Relaxed structures from a DFT study of Al on N's site in a stack of amorphous Al2O3 between TiN(001) electrodes

They can include metastable forms and reference structures, such as a clean host or a free molecule. Learned potentials proposed many of the starting structures, and made any amorphous part.

A periodic cell (Al69N64O102Ti65), relaxed in r2SCAN:
300
Lattice="10.79 0 0 0 10.79 0 0.0712 -0.8978 25.9764" pbc="T T T"
N 6.671 0.226 0.034
N 8.289 2.714 0.019
Ti 10.272 3.112 0.015
Ti 1.205 5.694 0.027
Ti 9.504 7.314 0.043
N 0.832 7.703 0.001
N 9.117 9.346 0.013
Ti 8.692 0.623 0.055
Ti 2.063 1.44 0.08
Ti 5.497 6.492 0.06
N 7.474 6.905 0.066
Ti 2.888 8.159 0.084
Ti 7.117 8.978 0.115
Ti 0.346 9.699 0.108
Ti 4.631 10.634 0.084
Ti 4.139 1.91 2.041
Ti 1.65 3.558 2.029
N 3.733 3.976 2.047
Ti 3.326 6.039 2.007
Ti 6.643 0.254 2.137
N 8.72 0.654 2.128
Ti 10.792 1.086 2.095
N 2.074 1.487 2.099
N 6.223 2.319 2.075
Ti 8.301 2.734 2.116
N 10.37 3.142 2.082
Ti 5.812 4.394 2.09
N 7.879 4.796 2.113
Ti 9.948 5.197 2.078
N 1.243 5.627 2.064
N 5.4 6.462 2.111
Ti 7.465 6.861 2.137
N 9.544 7.283 2.127
Ti 0.842 7.689 2.108
N 2.904 8.12 2.107
Ti 4.985 8.541 2.069
N 7.058 8.953 2.11
Ti 9.136 9.357 2.142
N 0.417 9.778 2.135
Ti 2.489 10.197 2.067
N 4.567 10.621 2.098
N 6.641 0.243 4.215
Ti 8.73 0.658 4.238
N 10.79 1.072 4.202
Ti 2.077 1.493 4.177
N 4.149 1.908 4.192
Ti 6.216 2.333 4.224
N 8.299 2.729 4.236
Ti 10.373 3.151 4.205
N 1.657 3.564 4.19
Ti 3.732 3.979 4.2
N 5.803 4.393 4.223
Ti 7.877 4.799 4.245
N 9.957 5.214 4.197
Ti 1.254 5.632 4.193
N 3.315 6.048 4.194
Ti 5.376 6.46 4.203
N 7.468 6.874 4.241
Ti 9.549 7.284 4.241
N 0.828 7.701 4.231
Ti 2.906 8.117 4.192
N 4.978 8.539 4.184
Ti 7.061 8.941 4.227
N 9.13 9.365 4.245
Ti 0.416 9.777 4.216
N 2.487 10.199 4.187
Ti 4.545 10.618 4.183
Ti 6.631 0.244 6.228
N 4.554 -0.168 6.272
N 8.717 0.654 6.313
Ti 10.786 1.083 6.306
N 2.068 1.49 6.278
Ti 4.152 1.913 6.332
N 6.22 2.311 6.281
N 10.373 3.146 6.328
Ti 1.668 3.592 6.341
N 3.726 3.977 6.291
Ti 5.78 4.367 6.343
N 7.878 4.806 6.341
Ti 9.982 5.216 6.311
N 1.246 5.635 6.302
N 5.388 6.457 6.313
N 9.543 7.292 6.328
Ti 0.833 7.685 6.341
N 2.903 8.127 6.29
Ti 4.972 8.546 6.306
N 7.049 8.962 6.291
Ti 9.123 9.379 6.35
N 0.42 9.783 6.307
Ti 2.492 10.2 6.298
Ti 8.289 2.713 6.381
Ti 3.307 6.042 6.366
Ti 7.462 6.893 6.35
Ti 4.471 -0.239 8.307
Ti 8.835 0.628 8.331
Ti 2.051 1.417 8.303
Ti 6.181 2.364 8.307
Ti 3.771 3.978 8.34
Ti 1.17 5.663 8.339
Ti 5.398 6.552 8.33
Ti 9.544 7.264 8.325
Ti 2.948 8.221 8.328
Ti 7.027 8.871 8.305
Ti 0.432 9.807 8.328
Ti 10.317 3.161 8.391
Ti 7.928 4.794 8.372
N 9.955 5.245 8.415
N 2.463 10.208 8.447
N 10.806 1.068 8.46
N 4.154 1.878 8.53
N 4.982 8.559 8.455
N 8.282 2.696 8.644
N 1.656 3.599 8.565
N 5.81 4.425 8.6
N 3.336 6.077 8.611
N 0.812 7.706 8.648
N 9.124 9.355 8.599
N 7.486 6.87 8.656
Al 6.419 -0.195 10.296
Al 4.171 1.896 10.437
Al 7.85 2.176 10.37
Al 1.504 3.411 10.405
O 4.581 -0.109 10.499
O 2.174 1.62 10.492
O 6.11 2.55 10.52
O 3.847 3.851 10.532
Al 3.335 6.306 10.471
O 8.595 0.452 10.556
O 10.521 3.562 10.572
Al 7.381 6.831 10.579
Al 0.826 7.775 10.619
O 2.824 8.115 10.565
O 7.222 8.903 10.577
Al 9.168 9.355 10.554
O 0.29 9.605 10.599
Al 5.729 4.39 10.659
O 7.813 4.998 10.669
O 1.466 5.927 10.74
O 5.456 6.353 10.657
O 9.611 7.539 10.909
Al 1.235 0.216 11.176
Al 3.753 9.371 11.429
Al 9.219 4.257 11.553
O 8.514 2.61 11.937
O 6.637 0.082 12.117
O 10.768 1.019 12.135
O 4.345 1.859 12.229
O 1.697 3.53 12.178
O 2.455 10.281 12.244
Al 8.97 0.799 12.317
O 3.455 6.164 12.278
O 7.454 7.224 12.422
O 5.083 8.571 12.405
O 5.788 4.758 12.517
Al 1.722 5.873 12.543
Al 6.939 9.04 12.487
O 8.818 9.545 12.529
Al 5.215 6.536 12.573
O 0.78 7.504 12.723
Al 9.36 7.218 12.784
Al 3.146 2.845 12.934
O 9.774 5.396 12.864
Al 0.613 2.337 13.06
Al 5.572 0.991 13.184
O 2.073 1.683 13.796
Al 5.745 3.765 13.947
O 1.505 5.033 14.044
Al 2.678 -0.112 14.083
O 4.517 -0.094 14.07
O 8.897 0.677 14.079
O 6.397 2.208 14.054
O 10.174 3.008 14.139
O 3.934 3.7 14.241
O 5.141 7.035 14.32
Al 1.27 8.31 14.286
O 2.948 8.794 14.322
Al 4.747 8.844 14.4
O 6.807 9.393 14.424
Al 10.642 4.703 14.529
Al 8.654 9.703 14.494
O 9.358 7.997 14.55
O 0.757 9.999 14.686
Al 9.211 1.91 15.25
O 6.292 4.782 15.319
Al 2.647 4.062 15.459
O 9.414 5.472 15.552
Al 4.938 5.938 15.629
O 0.886 7.158 15.563
O 2.682 0.492 15.924
O 3.22 5.644 15.956
O 0.934 3.967 16.051
Al 9.971 7.124 16.148
O 8.325 -0.371 16.215
Al 0.962 0.113 16.16
Al 7.914 4.762 16.17
O 8.134 2.933 16.279
O 4.921 9.079 16.277
Al 6.464 10.056 16.296
O 10.569 1.468 16.383
O 5.829 1.001 16.624
Al 4.033 1.311 16.74
O 3.48 3.032 16.846
Al 1.842 6.229 16.955
O 5.189 6.54 17.236
Al 0.383 2.904 17.313
O 9.872 8.549 17.288
Al 6.831 2.26 17.405
O 7.752 5.763 17.545
Al 4.221 8.017 17.548
O 2.464 7.811 17.633
O 1.074 -0.604 17.789
O 0.215 6.517 17.774
Al 8.729 9.764 17.839
O 6.984 9.396 17.947
O 6.027 3.673 18.085
Al 0.756 8.38 18.129
Al 6.209 5.467 18.228
O 1.948 4.928 18.286
O 3.836 0.704 18.372
O 1.554 2.187 18.406
O 10.076 3.773 18.394
Al 2.88 3.466 18.583
Al 2.094 0.528 18.678
O 7.912 1.487 18.688
Al 0.231 5.266 19.115
O 4.735 8.077 19.229
Al 8.925 2.827 19.361
Al 6.266 8.865 19.465
O 9.27 9.92 19.548
O 5.467 5.496 19.823
O 0.487 8.311 19.885
O 5.736 1.903 20.026
O 9.643 6.163 20.035
O 3.756 3.304 20.095
O 7.752 3.881 20.118
O 5.737 -0.478 20.242
Al 4.322 0.739 20.212
Al 6.984 0.77 20.188
Al 5.711 3.674 20.159
O 7.541 7.965 20.216
O 2.492 0.229 20.28
Al 9.442 7.997 20.274
O 10.017 1.932 20.426
Al 4.489 6.811 20.544
O 0.908 4.456 20.619
O 2.764 6.71 20.686
Al 9.652 0.235 20.944
Al 8.647 5.106 21.053
Al 1.719 8.024 21.159
Al 0.196 3.041 21.522
O 7.978 0.367 21.569
O 5.359 7.552 21.886
O 0.179 0.029 22.02
Al 2.026 0.374 21.975
O 4.001 1.117 21.979
O 1.743 2.308 22.035
Al 3.776 3.087 22.034
O 5.574 3.679 21.979
Al 1.636 5.396 21.965
Al 7.282 7.667 22.008
O 9.167 8.183 22.025
O 9.647 4.076 22.064
O 7.482 5.888 22.071
O 2.385 9.316 22.094
O 0.822 6.937 22.24
O 3.233 4.828 22.44
Al 6.603 4.65 23.074
Al 10.353 7.659 23.246
Al 7.399 -0.206 23.284
O 6.836 8.816 23.348
O 0.951 4.4 23.539
Al 5.063 8.15 23.622
Al 4.423 0.882 23.786
O 6.209 0.973 23.818
O 3.567 2.648 23.843
Al 9.781 4.475 23.846
O 3.3 7.39 23.847
Al 10.726 0.129 23.88
O 1.993 0.363 23.851
O 10.68 2.022 23.899
Al 1.632 2.636 23.911
Al 3.728 5.626 23.919
O 5.48 5.691 23.936
Al 2.463 9.199 23.9
O 4.295 9.779 23.893
O 8.969 -0.221 24
O 7.97 4.025 23.986
O 9.649 6.274 23.999
O 0.514 8.985 23.992
N 3.38 5.167 25.709
N 4.231 0.976 25.823
N 10.016 4.291 25.825
N 5.131 7.712 25.779
N 10.854 0.148 25.916
N 1.724 2.654 25.851
N 5.881 3.488 25.922
N 2.538 9.274 25.883
Ti 6.369 1.414 25.955
Ti 3.896 3.056 25.955
Ti 7.882 3.876 25.968

A periodic cell (Al69N64O102Ti65), relaxed in r2SCAN:
300
Lattice="10.79 0 0 0 10.79 0 0.0712 -0.8978 25.9764" pbc="T T T"
N 6.677 0.222 0.044
N 8.297 2.712 0.029
Ti 10.281 3.107 0.024
Ti 1.214 5.692 0.031
Ti 9.511 7.313 0.047
N 0.838 7.7 0.011
N 9.124 9.345 0.026
Ti 8.699 0.621 0.065
Ti 2.069 1.434 0.088
Ti 5.508 6.488 0.06
N 7.483 6.904 0.069
Ti 2.896 8.152 0.089
Ti 7.125 8.978 0.121
Ti 0.351 9.697 0.116
Ti 4.637 10.627 0.089
Ti 4.14 1.909 2.047
Ti 1.651 3.56 2.039
N 3.736 3.978 2.049
Ti 3.328 6.042 2.011
Ti 6.646 0.259 2.147
N 8.722 0.657 2.142
Ti 10.792 1.086 2.108
N 2.075 1.489 2.108
N 6.225 2.321 2.081
Ti 8.305 2.736 2.127
N 10.373 3.145 2.094
Ti 5.819 4.395 2.098
N 7.884 4.799 2.115
Ti 9.95 5.201 2.088
N 1.244 5.629 2.07
N 5.404 6.465 2.107
Ti 7.469 6.863 2.141
N 9.547 7.286 2.135
Ti 0.843 7.692 2.116
N 2.905 8.123 2.112
Ti 4.986 8.546 2.073
N 7.06 8.957 2.115
N 0.419 9.781 2.148
Ti 2.488 10.2 2.078
N 4.568 10.624 2.105
Ti 9.14 9.36 2.154
N 6.638 0.253 4.224
N 10.785 1.081 4.223
Ti 2.073 1.503 4.187
N 4.144 1.916 4.197
Ti 6.214 2.337 4.229
Ti 10.37 3.159 4.218
N 1.652 3.573 4.199
Ti 3.726 3.985 4.206
N 5.801 4.4 4.218
N 9.954 5.222 4.208
Ti 1.248 5.642 4.203
N 3.311 6.058 4.191
Ti 5.373 6.47 4.199
N 7.467 6.883 4.239
N 0.823 7.712 4.245
Ti 2.901 8.129 4.196
N 4.974 8.549 4.183
Ti 7.057 8.954 4.237
Ti 0.412 9.788 4.234
N 2.482 10.21 4.198
Ti 4.541 10.631 4.193
Ti 8.725 0.667 4.256
N 8.297 2.737 4.25
Ti 7.876 4.808 4.25
Ti 9.545 7.294 4.252
N 9.127 9.376 4.261
Ti 6.629 0.268 6.25
N 4.539 -0.153 6.271
N 8.71 0.669 6.345
Ti 10.775 1.104 6.334
N 2.054 1.509 6.301
Ti 4.139 1.929 6.338
N 6.207 2.329 6.295
Ti 1.653 3.607 6.349
N 3.719 3.993 6.283
Ti 5.776 4.39 6.324
N 7.872 4.816 6.337
Ti 9.973 5.23 6.328
N 1.235 5.651 6.311
N 5.38 6.475 6.299
Ti 7.462 6.908 6.347
N 9.536 7.309 6.346
N 2.889 8.142 6.296
Ti 4.955 8.561 6.299
N 7.04 8.977 6.293
N 0.403 9.801 6.332
Ti 2.464 10.217 6.313
Ti 8.28 2.72 6.406
N 10.362 3.163 6.36
Ti 3.295 6.058 6.351
Ti 0.821 7.701 6.356
Ti 9.119 9.398 6.367
Ti 4.419 -0.221 8.286
Ti 2.034 1.463 8.339
Ti 6.176 2.345 8.332
Ti 3.755 4.007 8.32
Ti 1.165 5.697 8.349
Ti 5.377 6.573 8.311
Ti 2.946 8.22 8.341
Ti 7.01 8.886 8.289
Ti 8.801 0.651 8.382
Ti 10.325 3.193 8.437
Ti 7.9 4.816 8.362
N 9.937 5.266 8.434
Ti 9.531 7.286 8.361
N 4.967 8.585 8.435
Ti 0.422 9.83 8.36
N 10.788 1.09 8.491
N 4.135 1.912 8.537
N 5.789 4.438 8.534
N 2.437 10.226 8.475
N 1.643 3.636 8.578
N 3.328 6.102 8.565
N 7.454 6.894 8.597
N 9.104 9.382 8.623
N 8.281 2.737 8.688
N 0.804 7.726 8.721
Al 6.363 -0.156 10.252
Al 4.153 1.893 10.444
Al 7.695 2.064 10.366
O 4.544 -0.078 10.465
O 2.214 1.709 10.506
O 6.004 2.677 10.52
Al 1.585 3.638 10.479
O 3.765 4.09 10.488
Al 3.432 6.122 10.483
Al 7.409 6.923 10.522
O 7.13 8.959 10.543
O 10.572 3.668 10.636
Al 5.767 4.477 10.648
O 7.699 5.054 10.584
O 5.395 6.364 10.602
O 2.878 8.089 10.553
Al 9.145 9.377 10.598
O 8.781 0.425 10.71
O 1.553 5.811 10.728
Al 1.026 7.872 10.664
O 0.284 9.617 10.668
O 9.275 7.494 10.854
Al 1.247 0.302 11.177
Al 9.129 4.328 11.398
Al 3.737 9.392 11.413
O 8.442 2.707 11.839
O 6.587 0.087 12.093
O 0.099 1.19 12.191
O 4.374 1.904 12.232
O 2.461 10.322 12.228
Al 9.137 1.121 12.304
O 1.817 3.582 12.283
O 3.496 6.191 12.332
O 7.165 7.211 12.402
O 5.02 8.641 12.43
O 5.777 4.774 12.522
Al 1.768 5.934 12.546
Al 6.836 9.086 12.451
Al 5.278 6.586 12.581
O 0.904 7.6 12.576
O 8.725 9.237 12.593
O 9.401 5.483 12.778
Al 9.024 7.322 12.768
Al 3.208 2.832 13.039
Al 5.593 1.011 13.198
Al 0.714 2.466 13.207
O 2.133 1.679 13.863
Al 5.822 3.773 13.943
O 1.104 5.243 13.941
O 8.916 0.636 13.983
O 6.49 2.217 14.025
Al 2.683 -0.098 14.088
O 4.518 -0.033 14.117
O 10.077 3.023 14.122
Al 10.285 4.814 14.203
Al 1.281 8.328 14.219
O 5.152 7.079 14.341
O 2.953 8.833 14.325
O 4.031 3.609 14.361
Al 4.742 8.877 14.416
O 6.768 9.426 14.449
Al 8.628 9.669 14.451
O 9.276 7.927 14.593
O 0.748 10.01 14.637
Al 9.164 1.831 15.255
O 6.332 4.794 15.323
O 9.402 5.429 15.573
Al 4.969 5.95 15.611
O 0.909 7.274 15.583
Al 2.924 3.829 15.75
O 3.254 5.551 15.899
O 2.672 0.465 15.971
O 1.223 3.676 15.975
Al 0.953 0.063 16.148
Al 9.983 7.095 16.132
O 8.368 -0.36 16.185
Al 7.922 4.723 16.229
O 8.122 2.888 16.299
O 4.917 9.09 16.304
Al 6.494 10.026 16.289
O 10.549 1.404 16.363
O 5.871 0.953 16.649
Al 4.086 1.135 16.809
Al 1.866 6.183 16.863
O 3.691 2.888 17.059
Al 0.459 2.827 17.249
O 5.188 6.518 17.236
O 9.854 8.482 17.32
Al 6.834 2.231 17.439
O 7.769 5.758 17.579
O 2.494 7.734 17.632
Al 4.233 8.003 17.562
O 0.244 6.441 17.713
Al 8.766 9.757 17.828
O 1.065 10.114 17.77
O 7.023 9.377 17.932
O 6.09 3.671 18.116
Al 0.774 8.304 18.084
O 1.982 4.86 18.231
Al 6.22 5.466 18.244
O 10.134 3.715 18.328
O 3.863 0.462 18.401
O 1.587 2.1 18.41
Al 2.103 0.429 18.677
O 7.938 1.45 18.695
Al 2.867 3.401 18.674
Al 0.261 5.213 19.065
O 4.77 8.054 19.238
Al 8.974 2.794 19.322
Al 6.307 8.842 19.452
O 9.293 9.903 19.547
O 5.485 5.469 19.84
O 0.514 8.259 19.851
O 5.724 1.855 19.977
O 9.68 6.117 20.005
O 3.774 3.282 20.148
O 7.807 3.829 20.12
Al 4.337 0.65 20.234
Al 7.005 0.757 20.193
Al 5.738 3.638 20.151
O 7.568 7.926 20.202
Al 9.468 7.96 20.245
O 5.788 -0.522 20.28
O 2.481 0.225 20.301
O 10.054 1.911 20.408
O 0.954 4.421 20.585
Al 4.516 6.79 20.552
O 2.789 6.682 20.693
Al 9.671 0.219 20.939
Al 8.683 5.074 21.041
Al 1.732 8.001 21.145
Al 0.224 3.02 21.496
O 8.004 0.372 21.576
Al 1.675 5.38 21.939
O 5.383 7.527 21.896
O 0.182 0.018 22.035
Al 2.024 0.359 21.991
O 4.023 1.085 21.988
Al 3.813 3.063 22.047
O 5.618 3.637 21.976
Al 7.31 7.645 22
O 9.195 8.155 22.003
O 1.751 2.29 22.052
O 9.698 4.067 22.064
O 7.513 5.862 22.058
O 2.388 9.293 22.093
O 0.84 6.911 22.228
O 3.262 4.805 22.444
Al 6.63 4.631 23.067
Al 10.375 7.64 23.234
Al 7.416 -0.214 23.282
O 6.859 8.806 23.34
O 0.982 4.4 23.558
Al 5.083 8.142 23.622
Al 4.437 0.863 23.795
O 6.223 0.959 23.827
O 3.583 2.628 23.848
Al 9.81 4.467 23.848
O 3.316 7.378 23.849
Al 10.734 0.121 23.892
O 2 0.338 23.861
O 10.694 2.014 23.922
Al 1.641 2.64 23.918
Al 3.744 5.614 23.921
O 5.498 5.661 23.935
Al 2.471 9.182 23.902
O 4.306 9.764 23.898
O 8.978 -0.23 24.013
O 7.998 4.015 23.986
O 9.666 6.266 24.004
O 0.522 8.965 23.998
N 3.39 5.162 25.714
N 4.239 0.968 25.83
N 10.028 4.288 25.833
N 5.142 7.706 25.778
N 0.071 0.142 25.929
N 1.735 2.649 25.86
N 5.891 3.483 25.929
N 2.545 9.267 25.891
Ti 6.378 1.41 25.961
Ti 3.903 3.052 25.958
Ti 7.895 3.872 25.968

A periodic cell (Al69N64O102Ti65), relaxed in r2SCAN:
300
Lattice="10.79 0 0 0 10.79 0 0.0712 -0.8978 25.9764" pbc="T T T"
N 6.669 0.225 0.044
N 8.288 2.713 0.025
Ti 10.27 3.11 0.021
Ti 1.204 5.694 0.03
Ti 9.502 7.318 0.047
N 0.83 7.704 0.006
N 9.116 9.348 0.025
Ti 8.692 0.623 0.065
Ti 2.06 1.439 0.087
Ti 5.496 6.492 0.062
N 7.473 6.907 0.069
Ti 2.888 8.159 0.088
Ti 7.115 8.979 0.123
Ti 0.345 9.701 0.115
Ti 4.629 10.634 0.09
Ti 4.137 1.907 2.046
Ti 1.647 3.556 2.035
N 3.731 3.975 2.049
Ti 3.325 6.038 2.009
Ti 6.642 0.254 2.148
N 8.718 0.654 2.143
Ti 10.788 1.084 2.103
N 2.071 1.486 2.107
N 6.22 2.318 2.083
Ti 8.299 2.731 2.124
N 10.368 3.14 2.089
Ti 5.811 4.392 2.092
N 7.877 4.795 2.114
Ti 9.945 5.196 2.083
N 1.24 5.626 2.064
N 5.399 6.462 2.11
Ti 7.463 6.86 2.14
N 9.543 7.283 2.129
Ti 0.84 7.69 2.113
N 2.902 8.12 2.11
Ti 4.983 8.543 2.075
N 7.056 8.954 2.118
N 0.415 9.778 2.146
Ti 2.486 10.198 2.076
N 4.565 10.621 2.107
Ti 9.134 9.358 2.155
N 6.639 0.242 4.23
N 10.785 1.069 4.225
Ti 2.073 1.488 4.189
N 4.145 1.904 4.201
Ti 6.212 2.328 4.231
N 8.296 2.725 4.249
Ti 10.372 3.144 4.212
N 1.653 3.56 4.192
Ti 3.727 3.973 4.201
N 5.8 4.389 4.223
Ti 7.875 4.795 4.246
N 9.956 5.212 4.195
Ti 1.252 5.631 4.193
N 3.312 6.047 4.189
Ti 5.375 6.458 4.203
N 7.467 6.874 4.241
Ti 9.546 7.285 4.243
N 0.825 7.702 4.236
Ti 2.904 8.12 4.194
N 4.977 8.539 4.187
Ti 7.058 8.942 4.237
Ti 0.413 9.78 4.23
N 2.484 10.198 4.199
Ti 4.542 10.619 4.196
Ti 8.729 0.658 4.255
N 9.127 9.367 4.261
Ti 6.634 0.247 6.248
N 4.55 -0.173 6.28
Ti 10.769 1.077 6.346
N 2.06 1.485 6.294
Ti 4.151 1.91 6.348
N 6.215 2.309 6.293
N 10.367 3.141 6.348
Ti 1.662 3.585 6.339
N 3.719 3.975 6.275
Ti 5.772 4.365 6.342
N 7.875 4.804 6.317
Ti 9.982 5.212 6.302
N 1.242 5.633 6.294
N 5.387 6.454 6.307
Ti 7.463 6.894 6.348
N 9.542 7.292 6.331
Ti 0.828 7.686 6.345
N 2.901 8.125 6.291
Ti 4.969 8.541 6.305
N 7.049 8.963 6.307
N 0.414 9.783 6.327
Ti 2.482 10.197 6.316
N 8.709 0.65 6.37
Ti 8.282 2.702 6.403
Ti 3.303 6.045 6.352
Ti 9.122 9.38 6.367
Ti 4.491 -0.259 8.306
Ti 2.042 1.414 8.323
Ti 6.163 2.349 8.322
Ti 3.741 3.989 8.306
Ti 7.926 4.825 8.316
Ti 1.169 5.662 8.323
Ti 5.387 6.546 8.326
Ti 9.548 7.252 8.333
Ti 2.96 8.209 8.329
Ti 7.034 8.841 8.321
Ti 8.818 0.655 8.435
Ti 10.338 3.163 8.421
N 9.954 5.239 8.4
N 4.989 8.554 8.446
Ti 0.419 9.795 8.351
N 10.802 1.064 8.519
N 2.469 10.2 8.477
N 4.143 1.881 8.566
N 1.658 3.597 8.555
N 5.779 4.423 8.604
N 3.319 6.091 8.57
N 7.48 6.844 8.649
N 9.123 9.335 8.601
N 8.265 2.724 8.664
N 0.815 7.694 8.675
Al 6.642 -0.097 10.318
Al 4.152 1.638 10.439
Al 7.709 2.958 10.399
Al 1.648 3.504 10.436
O 4.669 -0.148 10.501
O 2.233 1.605 10.493
O 3.624 4.17 10.507
Al 3.351 6.191 10.479
O 2.868 8.085 10.545
O 8.619 0.255 10.613
O 5.988 2.669 10.551
O 10.638 3.627 10.589
O 7.93 4.853 10.642
O 5.443 6.324 10.621
Al 7.466 6.81 10.571
Al 0.978 7.78 10.635
O 7.179 8.879 10.578
Al 9.156 9.268 10.579
O 0.277 9.517 10.65
Al 5.446 4.432 10.661
O 1.483 5.925 10.792
O 9.365 7.403 10.88
Al 1.233 0.191 11.136
Al 3.785 9.344 11.413
Al 9.419 4.352 11.604
O 8.565 2.713 11.896
O 10.777 1.039 12.067
O 6.685 0.069 12.159
Al 8.969 0.993 12.19
O 4.346 1.858 12.211
O 1.734 3.449 12.225
O 2.475 10.267 12.207
O 3.5 6.237 12.315
O 7.259 7.112 12.431
O 5.073 8.588 12.433
O 5.725 4.731 12.493
Al 6.894 9.008 12.464
Al 1.786 5.965 12.602
Al 5.295 6.565 12.58
O 8.778 9.187 12.61
O 0.837 7.559 12.697
Al 9.199 7.288 12.841
O 9.764 5.477 12.932
Al 3.139 2.759 13.006
Al 0.626 2.294 13.072
Al 5.591 0.981 13.184
O 2.058 1.605 13.826
O 8.911 0.625 13.936
Al 5.742 3.759 13.939
O 6.431 2.214 14.016
O 1.509 5.04 14.035
Al 2.683 -0.145 14.083
O 4.516 -0.082 14.07
O 10.167 2.975 14.126
O 3.94 3.634 14.281
O 5.159 7.049 14.343
Al 1.27 8.311 14.294
O 2.95 8.796 14.341
Al 4.751 8.845 14.42
Al 10.657 4.679 14.545
O 6.787 9.405 14.47
Al 8.641 9.673 14.462
O 9.289 7.946 14.655
O 0.747 9.986 14.688
Al 9.168 1.796 15.229
O 6.298 4.774 15.304
Al 2.669 4.053 15.492
O 9.442 5.425 15.591
Al 4.955 5.943 15.634
O 0.88 7.155 15.566
O 2.691 0.471 15.942
O 0.952 3.931 16.034
O 3.231 5.645 15.954
O 8.364 -0.257 16.178
Al 0.972 0.102 16.16
Al 7.926 4.728 16.166
Al 9.959 7.101 16.182
O 8.131 2.893 16.258
O 4.912 9.096 16.294
Al 6.465 10.071 16.272
O 10.569 1.444 16.361
O 5.825 1.007 16.614
Al 4.033 1.305 16.75
O 3.485 3.028 16.87
Al 1.846 6.241 16.951
O 5.195 6.541 17.242
Al 0.368 2.882 17.292
O 9.873 8.565 17.299
Al 6.834 2.255 17.4
O 7.758 5.746 17.532
Al 4.221 8.02 17.547
O 2.465 7.815 17.636
O 1.075 -0.602 17.795
O 0.214 6.523 17.777
Al 8.761 9.823 17.812
O 7.026 9.409 17.898
O 6.036 3.668 18.083
Al 0.755 8.389 18.132
Al 6.218 5.462 18.226
O 1.944 4.931 18.275
O 3.84 0.708 18.383
O 1.542 2.184 18.402
O 10.075 3.768 18.38
Al 2.866 3.466 18.593
Al 2.096 0.53 18.681
O 7.914 1.488 18.687
Al 0.231 5.261 19.107
O 4.758 8.088 19.219
Al 8.926 2.831 19.357
Al 6.295 8.878 19.418
O 9.271 9.945 19.539
O 5.473 5.499 19.82
O 0.486 8.317 19.887
O 5.74 1.908 20.039
O 9.646 6.163 20.029
O 3.753 3.308 20.099
O 7.756 3.884 20.12
O 5.756 -0.476 20.211
Al 4.329 0.737 20.213
Al 6.993 0.779 20.191
Al 5.711 3.679 20.161
O 7.547 7.972 20.199
O 2.493 0.229 20.283
Al 9.443 8.003 20.26
O 10.016 1.939 20.426
Al 4.502 6.825 20.533
O 0.911 4.455 20.613
O 2.776 6.722 20.676
Al 9.654 0.241 20.944
Al 8.65 5.111 21.052
Al 1.723 8.025 21.156
Al 0.197 3.043 21.52
O 7.981 0.373 21.576
O 5.362 7.555 21.885
O 0.177 0.034 22.025
Al 2.025 0.373 21.977
O 4.005 1.114 21.981
O 1.742 2.308 22.038
Al 3.776 3.09 22.035
O 5.573 3.688 21.981
Al 1.631 5.391 21.969
Al 7.28 7.677 21.995
O 9.168 8.186 22.014
O 9.651 4.083 22.066
O 7.485 5.897 22.068
O 2.383 9.317 22.098
O 0.826 6.937 22.237
O 3.23 4.831 22.442
Al 6.604 4.66 23.072
Al 10.353 7.662 23.238
Al 7.402 -0.202 23.286
O 6.838 8.822 23.344
O 0.949 4.4 23.541
Al 5.065 8.153 23.619
Al 4.424 0.882 23.789
O 6.21 0.973 23.826
O 3.566 2.647 23.844
Al 9.78 4.481 23.848
Al 10.725 0.128 23.884
O 1.992 0.363 23.856
O 10.679 2.021 23.907
Al 1.63 2.633 23.914
Al 3.728 5.63 23.919
O 5.48 5.697 23.938
O 3.302 7.394 23.851
Al 2.462 9.199 23.904
O 4.295 9.78 23.898
O 8.968 -0.223 24.009
O 7.969 4.032 23.986
O 9.652 6.28 24.001
O 0.511 8.985 23.996
N 3.379 5.168 25.71
N 4.23 0.975 25.828
N 10.015 4.292 25.827
N 5.13 7.713 25.787
N 10.853 0.147 25.925
N 1.723 2.653 25.855
N 5.881 3.487 25.925
N 2.536 9.275 25.889
Ti 6.368 1.412 25.961
Ti 3.895 3.056 25.956
Ti 7.881 3.875 25.969
